Relaxed structures from a DFT study of an adlayer of atomic I on Al/Rh-terminated RhAl(110)

They can include metastable forms and reference structures, such as a clean host or a free molecule. Learned potentials proposed many of the starting structures, and made any amorphous part.

A slab (Al32I4Rh32), relaxed in rev-vdW-DF2 with the first 32 atoms held:
68
Lattice="10.3569 0 0 -3.4523 9.7646 0 0 0 22.5" pbc="T T F"
Rh 0.863 1.221 6
Al 3.452 1.221 6
Rh 6.042 1.221 6
Al 8.631 1.221 6
Al 0 3.662 6
Rh 2.589 3.662 6
Al 5.178 3.662 6
Rh 7.768 3.662 6
Rh -0.863 6.103 6
Al 1.726 6.103 6
Rh 4.315 6.103 6
Al 6.905 6.103 6
Al -1.726 8.544 6
Rh 0.863 8.544 6
Al 3.452 8.544 6
Rh 6.042 8.544 6
Al 0 0 8.114
Rh 2.589 0 8.114
Al 5.178 0 8.114
Rh 7.768 0 8.114
Rh -0.863 2.441 8.114
Al 1.726 2.441 8.114
Rh 4.315 2.441 8.114
Al 6.905 2.441 8.114
Al -1.726 4.882 8.114
Rh 0.863 4.882 8.114
Al 3.452 4.882 8.114
Rh 6.042 4.882 8.114
Rh -2.589 7.324 8.114
Al 0 7.324 8.114
Rh 2.589 7.324 8.114
Al 5.179 7.324 8.114
Rh 0.862 1.216 10.194
Rh 6.04 1.216 10.194
Al 0.002 3.66 10.235
Rh 2.593 3.665 10.195
Al 5.181 3.66 10.235
Rh 7.772 3.665 10.194
Rh -0.865 6.098 10.195
Rh 4.313 6.098 10.195
Al -1.724 8.542 10.236
Rh 0.867 8.547 10.194
Al 3.455 8.542 10.235
Rh 6.045 8.547 10.194
Al 3.455 1.219 10.266
Al 8.633 1.219 10.266
Al 1.728 6.101 10.266
Al 6.907 6.101 10.266
Al 1.799 2.389 12.34
Al 6.978 2.39 12.34
Rh -0.802 2.463 12.292
Rh 4.377 2.463 12.292
Rh 0.862 4.817 12.292
Rh 6.041 4.817 12.292
Rh -2.528 7.346 12.292
Al 0.073 7.272 12.341
Rh 2.65 7.346 12.292
Al 5.251 7.272 12.341
Rh -0.864 9.699 12.292
Rh 4.315 9.7 12.292
Al 5.126 0.037 12.41
Al 10.304 0.037 12.41
Al 3.399 4.92 12.41
Al 8.578 4.92 12.41
I -0.279 3.859 14.679
I 4.896 3.862 14.678
I -2.006 8.742 14.679
I 3.175 8.74 14.679

A slab (Al32I5Rh32), relaxed in rev-vdW-DF2 with the first 32 atoms held:
69
Lattice="10.3569 0 0 -3.4523 9.7646 0 0 0 22.5" pbc="T T F"
Rh 0.863 1.221 6
Al 3.452 1.221 6
Rh 6.042 1.221 6
Al 8.631 1.221 6
Al 0 3.662 6
Rh 2.589 3.662 6
Al 5.178 3.662 6
Rh 7.768 3.662 6
Rh -0.863 6.103 6
Al 1.726 6.103 6
Rh 4.315 6.103 6
Al 6.905 6.103 6
Al -1.726 8.544 6
Rh 0.863 8.544 6
Al 3.452 8.544 6
Rh 6.042 8.544 6
Al 0 0 8.114
Rh 2.589 0 8.114
Al 5.178 0 8.114
Rh 7.768 0 8.114
Rh -0.863 2.441 8.114
Al 1.726 2.441 8.114
Rh 4.315 2.441 8.114
Al 6.905 2.441 8.114
Al -1.726 4.882 8.114
Rh 0.863 4.882 8.114
Al 3.452 4.882 8.114
Rh 6.042 4.882 8.114
Rh -2.589 7.324 8.114
Al 0 7.324 8.114
Rh 2.589 7.324 8.114
Al 5.179 7.324 8.114
Rh 0.863 1.219 10.194
Rh 6.041 1.223 10.197
Al 8.624 1.218 10.241
Rh 2.591 3.662 10.194
Al 5.182 3.656 10.235
Rh 7.77 3.656 10.201
Rh -0.857 6.103 10.201
Al 1.726 6.11 10.241
Rh 4.323 6.1 10.197
Al -1.72 8.542 10.235
Rh 0.861 8.544 10.197
Al 3.456 8.541 10.222
Rh 6.047 8.538 10.197
Al 3.455 1.219 10.274
Al 0.002 3.66 10.252
Al 6.917 6.094 10.259
Rh 2.61 7.367 12.244
Rh 4.281 9.731 12.245
Rh -0.816 2.383 12.272
Rh 4.382 2.453 12.298
Rh 6.058 4.812 12.271
Rh 0.934 4.857 12.272
Rh -2.518 7.331 12.271
Rh -0.852 9.698 12.299
Al 5.14 0.027 12.384
Al 10.319 0.008 12.365
Al 1.765 2.414 12.379
Al 3.432 4.914 12.365
Al 8.628 4.884 12.389
Al 5.272 7.257 12.372
Al 6.954 2.408 12.452
Al 0.048 7.288 12.452
I 4.772 3.989 14.642
I 3.929 8.21 14.634
I -2.172 8.816 14.642
I 8.547 2.443 14.831
I 0.552 5.779 14.83

A slab (Al32I5Rh32), relaxed in rev-vdW-DF2 with the first 32 atoms held:
69
Lattice="10.3569 0 0 -3.4523 9.7646 0 0 0 22.5" pbc="T T F"
Rh 0.863 1.221 6
Al 3.452 1.221 6
Rh 6.042 1.221 6
Al 8.631 1.221 6
Al 0 3.662 6
Rh 2.589 3.662 6
Al 5.178 3.662 6
Rh 7.768 3.662 6
Rh -0.863 6.103 6
Al 1.726 6.103 6
Rh 4.315 6.103 6
Al 6.905 6.103 6
Al -1.726 8.544 6
Rh 0.863 8.544 6
Al 3.452 8.544 6
Rh 6.042 8.544 6
Al 0 0 8.114
Rh 2.589 0 8.114
Al 5.178 0 8.114
Rh 7.768 0 8.114
Rh -0.863 2.441 8.114
Al 1.726 2.441 8.114
Rh 4.315 2.441 8.114
Al 6.905 2.441 8.114
Al -1.726 4.882 8.114
Rh 0.863 4.882 8.114
Al 3.452 4.882 8.114
Rh 6.042 4.882 8.114
Rh -2.589 7.324 8.114
Al 0 7.324 8.114
Rh 2.589 7.324 8.114
Al 5.179 7.324 8.114
Rh 0.866 1.223 10.208
Al 3.45 1.215 10.241
Rh 6.042 1.223 10.197
Al 8.631 1.22 10.238
Rh 2.588 3.651 10.201
Rh 7.765 3.66 10.197
Rh -0.856 6.095 10.181
Al 1.734 6.098 10.222
Rh 4.325 6.108 10.201
Al 6.909 6.107 10.241
Al -1.723 8.542 10.224
Rh 0.872 8.54 10.181
Rh 6.04 8.541 10.208
Al 0.005 3.654 10.27
Al 5.183 3.658 10.258
Al 3.461 8.542 10.27
Rh -2.515 7.303 12.243
Rh -0.819 9.702 12.243
Rh 7.83 0.008 12.292
Rh 4.347 2.36 12.278
Rh 9.507 2.38 12.292
Al 3.522 4.833 12.333
Rh 0.933 4.896 12.27
Rh 6.128 4.88 12.278
Rh 2.6 7.253 12.27
Al 6.869 2.466 12.419
Al -1.665 4.85 12.365
Al 0.009 7.317 12.361
Al -3.426 9.746 12.367
Al 1.777 9.718 12.365
Al 1.704 2.453 12.488
Al 5.16 7.34 12.488
I -2.047 8.771 14.639
I 8.29 1.462 14.671
I 1.407 6.329 14.653
I 3.306 2.508 14.819
I 5.642 5.812 14.819

A slab (Al32I5Rh32), relaxed in rev-vdW-DF2 with the first 32 atoms held:
69
Lattice="10.3569 0 0 -3.4523 9.7646 0 0 0 22.5" pbc="T T F"
Rh 0.863 1.221 6
Al 3.452 1.221 6
Rh 6.042 1.221 6
Al 8.631 1.221 6
Al 0 3.662 6
Rh 2.589 3.662 6
Al 5.178 3.662 6
Rh 7.768 3.662 6
Rh -0.863 6.103 6
Al 1.726 6.103 6
Rh 4.315 6.103 6
Al 6.905 6.103 6
Al -1.726 8.544 6
Rh 0.863 8.544 6
Al 3.452 8.544 6
Rh 6.042 8.544 6
Al 0 0 8.114
Rh 2.589 0 8.114
Al 5.178 0 8.114
Rh 7.768 0 8.114
Rh -0.863 2.441 8.114
Al 1.726 2.441 8.114
Rh 4.315 2.441 8.114
Al 6.905 2.441 8.114
Al -1.726 4.882 8.114
Rh 0.863 4.882 8.114
Al 3.452 4.882 8.114
Rh 6.042 4.882 8.114
Rh -2.589 7.324 8.114
Al 0 7.324 8.114
Rh 2.589 7.324 8.114
Al 5.179 7.324 8.114
Rh 0.873 1.225 10.201
Al 3.458 1.225 10.241
Rh 6.049 1.213 10.181
Al 8.639 1.215 10.222
Rh 2.588 3.658 10.208
Al 5.181 3.659 10.224
Rh 7.777 3.657 10.18
Rh -0.862 6.105 10.197
Al 1.727 6.103 10.238
Rh 4.318 6.105 10.208
Al 6.902 6.096 10.241
Rh 0.861 8.542 10.197
Rh 6.041 8.533 10.201
Al 0.01 3.659 10.27
Al -1.721 8.54 10.257
Al 3.458 8.536 10.27
Rh 4.389 2.42 12.243
Rh 6.086 4.819 12.243
Rh 7.838 0.013 12.27
Rh 9.505 2.371 12.27
Rh 0.927 4.89 12.292
Rh -2.556 7.241 12.277
Rh 2.603 7.261 12.292
Al -3.382 9.715 12.334
Rh -0.775 9.76 12.277
Al 6.915 2.434 12.361
Al -1.674 4.835 12.365
Al 3.479 4.863 12.368
Al -0.034 7.348 12.42
Al 1.788 9.731 12.365
Al 1.709 2.457 12.489
Al 5.158 7.335 12.489
I 4.861 3.885 14.639
I 8.316 1.444 14.653
I 1.386 6.342 14.67
I 2.191 0.929 14.817
I 6.759 7.388 14.817

A slab (Al32I5Rh32), relaxed in rev-vdW-DF2 with the first 32 atoms held:
69
Lattice="10.3569 0 0 -3.4523 9.7646 0 0 0 22.5" pbc="T T F"
Rh 0.863 1.221 6
Al 3.452 1.221 6
Rh 6.042 1.221 6
Al 8.631 1.221 6
Al 0 3.662 6
Rh 2.589 3.662 6
Al 5.178 3.662 6
Rh 7.768 3.662 6
Rh -0.863 6.103 6
Al 1.726 6.103 6
Rh 4.315 6.103 6
Al 6.905 6.103 6
Al -1.726 8.544 6
Rh 0.863 8.544 6
Al 3.452 8.544 6
Rh 6.042 8.544 6
Al 0 0 8.114
Rh 2.589 0 8.114
Al 5.178 0 8.114
Rh 7.768 0 8.114
Rh -0.863 2.441 8.114
Al 1.726 2.441 8.114
Rh 4.315 2.441 8.114
Al 6.905 2.441 8.114
Al -1.726 4.882 8.114
Rh 0.863 4.882 8.114
Al 3.452 4.882 8.114
Rh 6.042 4.882 8.114
Rh -2.589 7.324 8.114
Al 0 7.324 8.114
Rh 2.589 7.324 8.114
Al 5.179 7.324 8.114
Rh 0.862 1.218 10.197
Rh 6.042 1.208 10.2
Al 0.007 3.666 10.241
Rh 2.598 3.654 10.18
Al 5.188 3.655 10.222
Rh 7.779 3.666 10.2
Rh -0.864 6.099 10.208
Al 1.73 6.101 10.225
Rh 4.326 6.098 10.18
Al -1.725 8.543 10.239
Rh 0.867 8.546 10.208
Al 3.451 8.536 10.241
Rh 6.044 8.546 10.197
Al 3.459 1.212 10.271
Al 8.637 1.216 10.257
Al 6.915 6.099 10.271
Rh 0.94 4.859 12.244
Rh 2.637 7.259 12.245
Rh -0.773 2.436 12.277
Al 6.978 2.389 12.332
Rh 4.388 2.452 12.271
Rh 6.055 4.81 12.27
Rh -2.524 7.329 12.291
Rh -0.847 9.702 12.291
Rh 4.35 9.681 12.277
Al 10.324 0.024 12.42
Al 1.79 2.407 12.364
Al 3.466 4.873 12.362
Al 0.029 7.303 12.368
Al 5.232 7.274 12.364
Al 5.161 0.01 12.487
Al 8.616 4.896 12.487
I 1.407 6.329 14.639
I 4.865 3.883 14.654
I -2.063 8.783 14.671
I 6.768 0.052 14.82
I 9.111 3.366 14.819

A slab (Al32I6Rh32), relaxed in rev-vdW-DF2 with the first 32 atoms held:
70
Lattice="10.3569 0 0 -3.4523 9.7646 0 0 0 22.5" pbc="T T F"
Rh 0.863 1.221 6
Al 3.452 1.221 6
Rh 6.042 1.221 6
Al 8.631 1.221 6
Al 0 3.662 6
Rh 2.589 3.662 6
Al 5.178 3.662 6
Rh 7.768 3.662 6
Rh -0.863 6.103 6
Al 1.726 6.103 6
Rh 4.315 6.103 6
Al 6.905 6.103 6
Al -1.726 8.544 6
Rh 0.863 8.544 6
Al 3.452 8.544 6
Rh 6.042 8.544 6
Al 0 0 8.114
Rh 2.589 0 8.114
Al 5.178 0 8.114
Rh 7.768 0 8.114
Rh -0.863 2.441 8.114
Al 1.726 2.441 8.114
Rh 4.315 2.441 8.114
Al 6.905 2.441 8.114
Al -1.726 4.882 8.114
Rh 0.863 4.882 8.114
Al 3.452 4.882 8.114
Rh 6.042 4.882 8.114
Rh -2.589 7.324 8.114
Al 0 7.324 8.114
Rh 2.589 7.324 8.114
Al 5.179 7.324 8.114
Rh 0.86 1.22 10.21
Al 3.452 1.212 10.244
Rh 6.042 1.215 10.206
Rh 2.594 3.646 10.19
Al 0.006 3.663 10.241
Al 5.191 3.653 10.246
Rh 7.773 3.664 10.206
Rh -0.86 6.096 10.194
Al 1.734 6.097 10.208
Rh 4.332 6.104 10.19
Al 6.913 6.106 10.244
Al -1.725 8.543 10.227
Rh 0.871 8.544 10.194
Al 3.453 8.538 10.241
Rh 6.041 8.547 10.21
Al 8.632 1.22 10.26
Rh 0.954 4.875 12.222
Rh 2.627 7.241 12.222
Rh -2.51 7.306 12.246
Rh -0.82 9.696 12.246
Rh -0.777 2.431 12.275
Rh 4.367 2.373 12.26
Al 3.524 4.832 12.342
Rh 6.123 4.857 12.26
Rh 4.354 9.687 12.275
Al 10.335 0.015 12.43
Al 6.935 2.42 12.405
Al 0.023 7.308 12.372
Al 1.751 2.426 12.466
Al -1.688 4.881 12.469
Al 5.201 7.305 12.466
Al 1.74 9.729 12.469
I 1.381 6.347 14.618
I -2.084 8.798 14.639
I 6.754 0.087 14.811
I 3.267 2.559 14.794
I 9.072 3.368 14.81
I 5.581 5.832 14.794

A slab (Al32I6Rh32), relaxed in rev-vdW-DF2 with the first 32 atoms held:
70
Lattice="10.3569 0 0 -3.4523 9.7646 0 0 0 22.5" pbc="T T F"
Rh 0.863 1.221 6
Al 3.452 1.221 6
Rh 6.042 1.221 6
Al 8.631 1.221 6
Al 0 3.662 6
Rh 2.589 3.662 6
Al 5.178 3.662 6
Rh 7.768 3.662 6
Rh -0.863 6.103 6
Al 1.726 6.103 6
Rh 4.315 6.103 6
Al 6.905 6.103 6
Al -1.726 8.544 6
Rh 0.863 8.544 6
Al 3.452 8.544 6
Rh 6.042 8.544 6
Al 0 0 8.114
Rh 2.589 0 8.114
Al 5.178 0 8.114
Rh 7.768 0 8.114
Rh -0.863 2.441 8.114
Al 1.726 2.441 8.114
Rh 4.315 2.441 8.114
Al 6.905 2.441 8.114
Al -1.726 4.882 8.114
Rh 0.863 4.882 8.114
Al 3.452 4.882 8.114
Rh 6.042 4.882 8.114
Rh -2.589 7.324 8.114
Al 0 7.324 8.114
Rh 2.589 7.324 8.114
Al 5.179 7.324 8.114
Rh 0.86 1.221 10.21
Al 3.444 1.214 10.246
Rh 6.038 1.222 10.211
Al 8.621 1.214 10.247
Rh 2.592 3.653 10.2
Rh 7.77 3.653 10.2
Rh -0.848 6.097 10.191
Al 1.741 6.102 10.228
Rh 4.331 6.096 10.191
Al 6.92 6.104 10.229
Al -1.722 8.54 10.221
Rh 0.87 8.543 10.196
Al 3.458 8.54 10.223
Rh 6.046 8.543 10.196
Al 0.008 3.652 10.253
Al 5.188 3.654 10.255
Rh 0.968 4.853 12.249
Rh -2.506 7.301 12.223
Rh 2.677 7.294 12.226
Rh -0.831 9.678 12.246
Rh 4.344 9.679 12.249
Rh -0.826 2.377 12.274
Rh 4.358 2.377 12.274
Rh 6.149 4.861 12.254
Al -1.659 4.862 12.385
Al 3.517 4.859 12.385
Al 0.063 7.286 12.423
Al 5.239 7.287 12.432
Al 1.703 9.76 12.408
Al 6.881 9.761 12.404
Al 1.731 2.422 12.487
Al 6.908 2.428 12.491
I 2.997 8.786 14.628
I -2.146 8.851 14.626
I 8.479 2.428 14.819
I 3.308 2.527 14.817
I 0.37 5.728 14.78
I 5.669 5.767 14.794

A slab (Al32I6Rh32), relaxed in rev-vdW-DF2 with the first 32 atoms held:
70
Lattice="10.3569 0 0 -3.4523 9.7646 0 0 0 22.5" pbc="T T F"
Rh 0.863 1.221 6
Al 3.452 1.221 6
Rh 6.042 1.221 6
Al 8.631 1.221 6
Al 0 3.662 6
Rh 2.589 3.662 6
Al 5.178 3.662 6
Rh 7.768 3.662 6
Rh -0.863 6.103 6
Al 1.726 6.103 6
Rh 4.315 6.103 6
Al 6.905 6.103 6
Al -1.726 8.544 6
Rh 0.863 8.544 6
Al 3.452 8.544 6
Rh 6.042 8.544 6
Al 0 0 8.114
Rh 2.589 0 8.114
Al 5.178 0 8.114
Rh 7.768 0 8.114
Rh -0.863 2.441 8.114
Al 1.726 2.441 8.114
Rh 4.315 2.441 8.114
Al 6.905 2.441 8.114
Al -1.726 4.882 8.114
Rh 0.863 4.882 8.114
Al 3.452 4.882 8.114
Rh 6.042 4.882 8.114
Rh -2.589 7.324 8.114
Al 0 7.324 8.114
Rh 2.589 7.324 8.114
Al 5.179 7.324 8.114
Rh 0.872 1.222 10.2
Al 3.455 1.232 10.247
Rh 6.044 1.216 10.196
Al 8.636 1.207 10.228
Rh 7.778 3.649 10.191
Rh 2.587 3.665 10.211
Al 5.183 3.659 10.222
Rh -0.854 6.104 10.201
Al 1.729 6.114 10.247
Rh 4.318 6.098 10.196
Al 6.909 6.089 10.229
Rh 0.861 8.547 10.211
Al 3.457 8.541 10.223
Rh 6.052 8.531 10.191
Al 0.011 3.657 10.254
Al -1.715 8.539 10.254
Rh 4.407 2.442 12.247
Rh 6.094 4.811 12.225
Rh 2.68 7.325 12.248
Rh 4.369 9.693 12.225
Rh -0.804 2.351 12.251
Rh 0.936 4.868 12.274
Rh -2.531 7.232 12.252
Rh -0.79 9.749 12.274
Al 5.174 0.024 12.406
Al 6.959 2.395 12.427
Al -1.684 4.827 12.385
Al 3.448 4.906 12.406
Al 5.233 7.278 12.429
Al -3.41 9.71 12.385
Al 1.743 2.443 12.489
Al 0.015 7.326 12.49
I 4.768 3.979 14.626
I 3.052 8.874 14.626
I 2.208 0.94 14.818
I 8.533 2.577 14.786
I 0.501 5.831 14.819
I 6.806 7.434 14.789

A slab (Al32I6Rh32), relaxed in rev-vdW-DF2 with the first 32 atoms held:
70
Lattice="10.3569 0 0 -3.4523 9.7646 0 0 0 22.5" pbc="T T F"
Rh 0.863 1.221 6
Al 3.452 1.221 6
Rh 6.042 1.221 6
Al 8.631 1.221 6
Al 0 3.662 6
Rh 2.589 3.662 6
Al 5.178 3.662 6
Rh 7.768 3.662 6
Rh -0.863 6.103 6
Al 1.726 6.103 6
Rh 4.315 6.103 6
Al 6.905 6.103 6
Al -1.726 8.544 6
Rh 0.863 8.544 6
Al 3.452 8.544 6
Rh 6.042 8.544 6
Al 0 0 8.114
Rh 2.589 0 8.114
Al 5.178 0 8.114
Rh 7.768 0 8.114
Rh -0.863 2.441 8.114
Al 1.726 2.441 8.114
Rh 4.315 2.441 8.114
Al 6.905 2.441 8.114
Al -1.726 4.882 8.114
Rh 0.863 4.882 8.114
Al 3.452 4.882 8.114
Rh 6.042 4.882 8.114
Rh -2.589 7.324 8.114
Al 0 7.324 8.114
Rh 2.589 7.324 8.114
Al 5.179 7.324 8.114
Rh 0.869 1.222 10.206
Al 3.459 1.222 10.24
Rh 6.047 1.205 10.19
Al 8.643 1.212 10.245
Al 0.009 3.665 10.243
Rh 2.592 3.655 10.194
Al 5.187 3.656 10.207
Rh 7.784 3.662 10.19
Rh -0.863 6.105 10.21
Al 1.727 6.102 10.227
Rh 4.323 6.102 10.194
Al 6.906 6.096 10.24
Rh 0.861 8.544 10.21
Al 3.452 8.534 10.243
Rh 6.042 8.538 10.206
Al -1.724 8.543 10.258
Rh 4.407 2.433 12.222
Rh 6.08 4.799 12.222
Rh 0.943 4.864 12.245
Rh 2.634 7.254 12.245
Rh -0.78 2.414 12.259
Al 6.978 2.39 12.343
Rh -2.549 7.245 12.273
Rh 4.369 9.695 12.259
Rh -0.776 9.753 12.273
Al 3.476 4.865 12.372
Al -0.021 7.338 12.432
Al -3.42 9.742 12.405
Al 1.765 2.438 12.468
Al -1.702 4.862 12.465
Al 5.195 7.288 12.468
Al 1.753 9.749 12.465
I 4.836 3.904 14.617
I 1.372 6.353 14.639
I 6.727 0.111 14.795
I 2.179 0.919 14.811
I 9.041 3.385 14.794
I 6.765 7.403 14.811

A slab (Al32I7Rh32), relaxed in rev-vdW-DF2 with the first 32 atoms held:
71
Lattice="10.3569 0 0 -3.4523 9.7646 0 0 0 22.5" pbc="T T F"
Rh 0.863 1.221 6
Al 3.452 1.221 6
Rh 6.042 1.221 6
Al 8.631 1.221 6
Al 0 3.662 6
Rh 2.589 3.662 6
Al 5.178 3.662 6
Rh 7.768 3.662 6
Rh -0.863 6.103 6
Al 1.726 6.103 6
Rh 4.315 6.103 6
Al 6.905 6.103 6
Al -1.726 8.544 6
Rh 0.863 8.544 6
Al 3.452 8.544 6
Rh 6.042 8.544 6
Al 0 0 8.114
Rh 2.589 0 8.114
Al 5.178 0 8.114
Rh 7.768 0 8.114
Rh -0.863 2.441 8.114
Al 1.726 2.441 8.114
Rh 4.315 2.441 8.114
Al 6.905 2.441 8.114
Al -1.726 4.882 8.114
Rh 0.863 4.882 8.114
Al 3.452 4.882 8.114
Rh 6.042 4.882 8.114
Rh -2.589 7.324 8.114
Al 0 7.324 8.114
Rh 2.589 7.324 8.114
Al 5.179 7.324 8.114
Rh 0.866 1.219 10.21
Al 3.437 1.215 10.239
Rh 6.019 1.228 10.211
Al 8.624 1.224 10.232
Rh 7.794 3.644 10.203
Al 0.006 3.663 10.238
Rh 2.573 3.671 10.198
Al 5.179 3.657 10.229
Rh -0.867 6.105 10.206
Al 1.734 6.106 10.226
Rh 4.339 6.089 10.207
Al 6.92 6.1 10.225
Al -1.726 8.546 10.224
Rh 0.869 8.535 10.205
Al 3.454 8.543 10.226
Rh 6.032 8.553 10.198
Rh 4.322 2.415 12.233
Rh 0.928 4.878 12.24
Rh 6.054 4.895 12.226
Rh -2.556 7.333 12.226
Rh 2.588 7.35 12.228
Rh 4.351 9.734 12.229
Rh -0.854 2.444 12.269
Rh -0.861 9.712 12.256
Al 10.321 0.021 12.424
Al 6.909 2.441 12.431
Al 0.024 7.315 12.45
Al 5.231 7.324 12.431
Al 1.724 2.448 12.495
Al -1.695 4.871 12.482
Al 3.482 4.876 12.45
Al 1.694 9.75 12.455
I -2.063 8.736 14.616
I 6.632 0.641 14.702
I 3.846 6.847 14.733
I 3.394 2.743 14.797
I 6.976 4.75 14.788
I 0.399 5.824 14.772
I -0.464 2.216 14.921

A slab (Al32I7Rh32), relaxed in rev-vdW-DF2 with the first 32 atoms held:
71
Lattice="10.3569 0 0 -3.4523 9.7646 0 0 0 22.5" pbc="T T F"
Rh 0.863 1.221 6
Al 3.452 1.221 6
Rh 6.042 1.221 6
Al 8.631 1.221 6
Al 0 3.662 6
Rh 2.589 3.662 6
Al 5.178 3.662 6
Rh 7.768 3.662 6
Rh -0.863 6.103 6
Al 1.726 6.103 6
Rh 4.315 6.103 6
Al 6.905 6.103 6
Al -1.726 8.544 6
Rh 0.863 8.544 6
Al 3.452 8.544 6
Rh 6.042 8.544 6
Al 0 0 8.114
Rh 2.589 0 8.114
Al 5.178 0 8.114
Rh 7.768 0 8.114
Rh -0.863 2.441 8.114
Al 1.726 2.441 8.114
Rh 4.315 2.441 8.114
Al 6.905 2.441 8.114
Al -1.726 4.882 8.114
Rh 0.863 4.882 8.114
Al 3.452 4.882 8.114
Rh 6.042 4.882 8.114
Rh -2.589 7.324 8.114
Al 0 7.324 8.114
Rh 2.589 7.324 8.114
Al 5.179 7.324 8.114
Rh 0.848 1.23 10.208
Al 3.447 1.204 10.245
Rh 6.047 1.221 10.199
Al 8.615 1.221 10.222
Al 0.005 3.676 10.229
Rh 2.601 3.653 10.213
Al 5.178 3.658 10.233
Rh 7.752 3.668 10.194
Rh -0.852 6.103 10.193
Rh 4.312 6.106 10.193
Al 6.919 6.101 10.219
Al 3.442 8.547 10.219
Rh 6.052 8.539 10.199
Rh 0.853 8.552 10.203
Al 1.718 6.124 10.252
Al -1.719 8.529 10.255
Rh 4.278 2.448 12.247
Rh 9.482 2.437 12.221
Rh 6.035 4.917 12.238
Rh 0.806 4.959 12.248
Rh 4.269 9.761 12.223
Rh 7.767 7.277 12.258
Rh 2.57 7.391 12.251
Rh -0.854 9.686 12.268
Al 5.139 0.014 12.449
Al 10.298 0.011 12.388
Al 1.702 2.433 12.427
Al -1.702 4.878 12.387
Al 3.462 4.9 12.402
Al 5.194 7.317 12.359
Al 6.882 2.459 12.465
Al 0.023 7.324 12.959
I 6.948 5.928 14.615
I 3.857 8.281 14.599
I 1.265 0.116 14.706
I 1.943 4.237 14.669
I 4.841 1.617 14.806
I 8.665 2.533 14.804
I 0.186 7.278 15.625

A slab (Al32I7Rh32), relaxed in rev-vdW-DF2 with the first 32 atoms held:
71
Lattice="10.3569 0 0 -3.4523 9.7646 0 0 0 22.5" pbc="T T F"
Rh 0.863 1.221 6
Al 3.452 1.221 6
Rh 6.042 1.221 6
Al 8.631 1.221 6
Al 0 3.662 6
Rh 2.589 3.662 6
Al 5.178 3.662 6
Rh 7.768 3.662 6
Rh -0.863 6.103 6
Al 1.726 6.103 6
Rh 4.315 6.103 6
Al 6.905 6.103 6
Al -1.726 8.544 6
Rh 0.863 8.544 6
Al 3.452 8.544 6
Rh 6.042 8.544 6
Al 0 0 8.114
Rh 2.589 0 8.114
Al 5.178 0 8.114
Rh 7.768 0 8.114
Rh -0.863 2.441 8.114
Al 1.726 2.441 8.114
Rh 4.315 2.441 8.114
Al 6.905 2.441 8.114
Al -1.726 4.882 8.114
Rh 0.863 4.882 8.114
Al 3.452 4.882 8.114
Rh 6.042 4.882 8.114
Rh -2.589 7.324 8.114
Al 0 7.324 8.114
Rh 2.589 7.324 8.114
Al 5.179 7.324 8.114
Rh 0.873 1.218 10.205
Al 3.452 1.212 10.226
Rh 6.028 1.233 10.198
Al 8.631 1.237 10.239
Al -0.002 3.662 10.224
Rh 2.587 3.665 10.206
Al 5.179 3.655 10.237
Rh 7.77 3.66 10.21
Rh -0.875 6.109 10.198
Al 1.734 6.089 10.225
Rh 4.341 6.084 10.203
Al 6.9 6.108 10.232
Al -1.725 8.543 10.225
Rh 0.884 8.526 10.206
Al 3.457 8.544 10.229
Rh 6.027 8.563 10.21
Rh 7.795 0.002 12.232
Rh 4.342 2.38 12.239
Rh 0.867 4.848 12.226
Rh -2.548 7.301 12.228
Rh 2.582 7.306 12.226
Rh -0.89 9.756 12.229
Rh -0.813 2.456 12.254
Rh 6.042 4.872 12.269
Al 1.742 2.422 12.449
Al 8.599 4.911 12.423
Al 0.017 7.273 12.432
Al 5.181 7.32 12.431
Al 1.743 9.738 12.449
Al 0.002 0.035 12.457
Al 6.898 2.441 12.496
Al 3.473 4.856 12.482
I -0.298 3.912 14.613
I 6.783 8.184 14.701
I 0.002 8.738 14.732
I 7.18 0.773 14.796
I 3.274 2.567 14.77
I 3.023 6.487 14.789
I 6.382 4.585 14.921

A slab (Al32I7Rh32), relaxed in rev-vdW-DF2 with the first 32 atoms held:
71
Lattice="10.3569 0 0 -3.4523 9.7646 0 0 0 22.5" pbc="T T F"
Rh 0.863 1.221 6
Al 3.452 1.221 6
Rh 6.042 1.221 6
Al 8.631 1.221 6
Al 0 3.662 6
Rh 2.589 3.662 6
Al 5.178 3.662 6
Rh 7.768 3.662 6
Rh -0.863 6.103 6
Al 1.726 6.103 6
Rh 4.315 6.103 6
Al 6.905 6.103 6
Al -1.726 8.544 6
Rh 0.863 8.544 6
Al 3.452 8.544 6
Rh 6.042 8.544 6
Al 0 0 8.114
Rh 2.589 0 8.114
Al 5.178 0 8.114
Rh 7.768 0 8.114
Rh -0.863 2.441 8.114
Al 1.726 2.441 8.114
Rh 4.315 2.441 8.114
Al 6.905 2.441 8.114
Al -1.726 4.882 8.114
Rh 0.863 4.882 8.114
Al 3.452 4.882 8.114
Rh 6.042 4.882 8.114
Rh -2.589 7.324 8.114
Al 0 7.324 8.114
Rh 2.589 7.324 8.114
Al 5.179 7.324 8.114
Rh 0.875 1.215 10.199
Al 3.457 1.216 10.232
Rh 6.016 1.24 10.202
Al 8.623 1.235 10.225
Al 0.002 3.662 10.224
Rh 2.587 3.663 10.21
Al 5.178 3.668 10.238
Rh 7.771 3.659 10.206
Rh -0.874 6.106 10.205
Al 1.725 6.087 10.239
Rh 4.329 6.091 10.198
Al 6.905 6.111 10.226
Al -1.727 8.545 10.226
Rh 0.877 8.525 10.21
Al 3.447 8.543 10.229
Rh 6.021 8.562 10.206
Rh 2.548 0.022 12.229
Rh 7.775 0.017 12.226
Rh -0.866 2.475 12.226
Rh 6.016 4.942 12.239
Rh -2.563 7.33 12.228
Rh 2.562 7.321 12.232
Rh 4.315 2.45 12.269
Rh 0.814 4.867 12.255
Al -0.017 0.05 12.432
Al 5.177 0.003 12.433
Al 1.758 2.414 12.425
Al 5.162 7.349 12.447
Al 6.883 2.466 12.48
Al 3.46 4.882 12.495
Al 8.615 4.901 12.451
Al -0.002 7.287 12.456
I 0.291 3.415 14.615
I 6.896 8.348 14.731
I 0.118 8.898 14.701
I 7.327 0.834 14.788
I 7.078 4.755 14.772
I 3.174 6.545 14.795
I 3.966 2.735 14.921
